Computed properties of CdHgPCl (Pmm2)

This crystal was modelled from CaHgPI (Pmm2; itself a randomly generated crystal) by replacing I by Cl, then replacing Ca by Cd.

rev-vdW-DF2: plane-wave DFT (VASP), gave the structure
HSE03: hybrid DFT (VASP), at the rev-vdW-DF2 geometry

Computing times, on virtual CPUs of a shared server
Method | k-points | One run
rev-vdW-DF2 (VASP) | 7×6×6 | 72 s on 1 CPU
HSE03 (VASP) | 4×3×3 | 2.5 min on 2 CPUs
One run is the wall time to compute the 4-atom cell from scratch, at fixed geometry with those k-points, plus any analysis of its bands, orbitals and charges, which differs between methods.

Spin-orbit coupling is left out of the properties listed below, though the crystal holds Hg. The formation energy's elemental references include orthorhombic P.

Band gap (eV): rev-vdW-DF2 gives 0.86, HSE03 gives 1.63
Formation energy (eV/atom): rev-vdW-DF2 gives −0.336
Volume per atom (Å³): rev-vdW-DF2 gives 28.16
Bulk modulus (GPa): rev-vdW-DF2 gives 34
Harmonic-mean electron mass (m_e): rev-vdW-DF2 gives 0.165
Shear modulus (GPa): rev-vdW-DF2 gives 12
Highest TO phonon at Γ (cm⁻¹): rev-vdW-DF2 gives 363

In rev-vdW-DF2 the gap is indirect; the valence edge is mainly P p and Cd p.

At 0 K, rev-vdW-DF2 finds no imaginary vibration at the zone centre.

The crystal is orthorhombic (Pmm2). Its primitive cell in extended XYZ format, in Å:
4
Lattice="4.5117 0 0 0 4.5072 0 0 0 5.5395" pbc="T T T"
P 0 2.254 3.804
Cd 0 0 2.666
Cl 2.256 0 1.183
Hg 2.256 2.254 4.734

Cd has 2 Cl at 2.70 and 2 P at 2.52 Å; Hg has 2 Cl at 3.01 and 2 P at 2.44 Å.